Relaxed structures from a DFT study of a free-standing (0001) film of 2 cation layers cut from wurtzite (P63mc) ZnO; 2×2 cell, with 2 × (OH⁻ added on the positive face and H⁺ added on the negative face) per 36 Å² cell

They can include metastable forms, forms that only their symmetry keeps from distorting, and reference structures, such as a clean host or a free molecule. Many lattices were held, and may come from another functional. Learned potentials proposed many of the starting structures, and made any amorphous part.

A film (4 H, 10 O and 8 Zn atoms), relaxed in r2SCAN+rVV10:
22
Lattice="6.4613 0 0 3.2307 5.5957 0 0 0 20.5" pbc="T T F"
H 3.459 1.698 7.006
H 7.79 4.725 7.178
O 3.248 1.781 7.943
O 4.927 4.598 7.927
O 6.358 1.83 8.138
O 8.001 4.631 8.115
Zn 1.473 0.822 8.433
Zn 3.33 3.744 8.446
Zn 6.321 3.612 8.814
Zn 4.887 0.926 8.9
O 1.627 0.869 10.403
O 3.199 3.66 10.374
O 6.401 3.675 10.85
O 4.769 0.876 10.856
Zn 3.115 1.861 11.143
Zn 4.737 4.654 11.099
Zn 6.591 1.717 11.389
Zn 8.183 4.501 11.429
O 1.817 2.637 12.547
O 3.4 5.418 12.509
H 1.968 2.584 13.494
H 3.547 5.352 13.456

A film (4 H, 10 O and 8 Zn atoms), relaxed in r2SCAN+rVV10:
22
Lattice="6.4613 0 0 3.2307 5.5957 0 0 0 20.1" pbc="T T F"
H 3.531 1.96 7.01
H 8.377 4.758 7.01
O 6.325 1.827 7.722
O 4.709 4.625 7.722
O 3.268 1.83 7.931
O 8.114 4.628 7.931
Zn 1.449 0.876 8.191
Zn 6.295 3.674 8.191
Zn 4.964 0.93 8.688
Zn 3.349 3.728 8.689
O 1.555 1.038 10.161
O 6.401 3.836 10.161
O 4.938 0.847 10.665
O 3.322 3.644 10.665
Zn 6.533 2.029 10.961
Zn 4.918 4.826 10.961
Zn 3.163 1.685 11.118
Zn 8.009 4.483 11.118
O 2.53 0.304 12.459
O 7.375 3.103 12.459
H 7.924 2.626 13.09
H 6.31 5.421 13.088
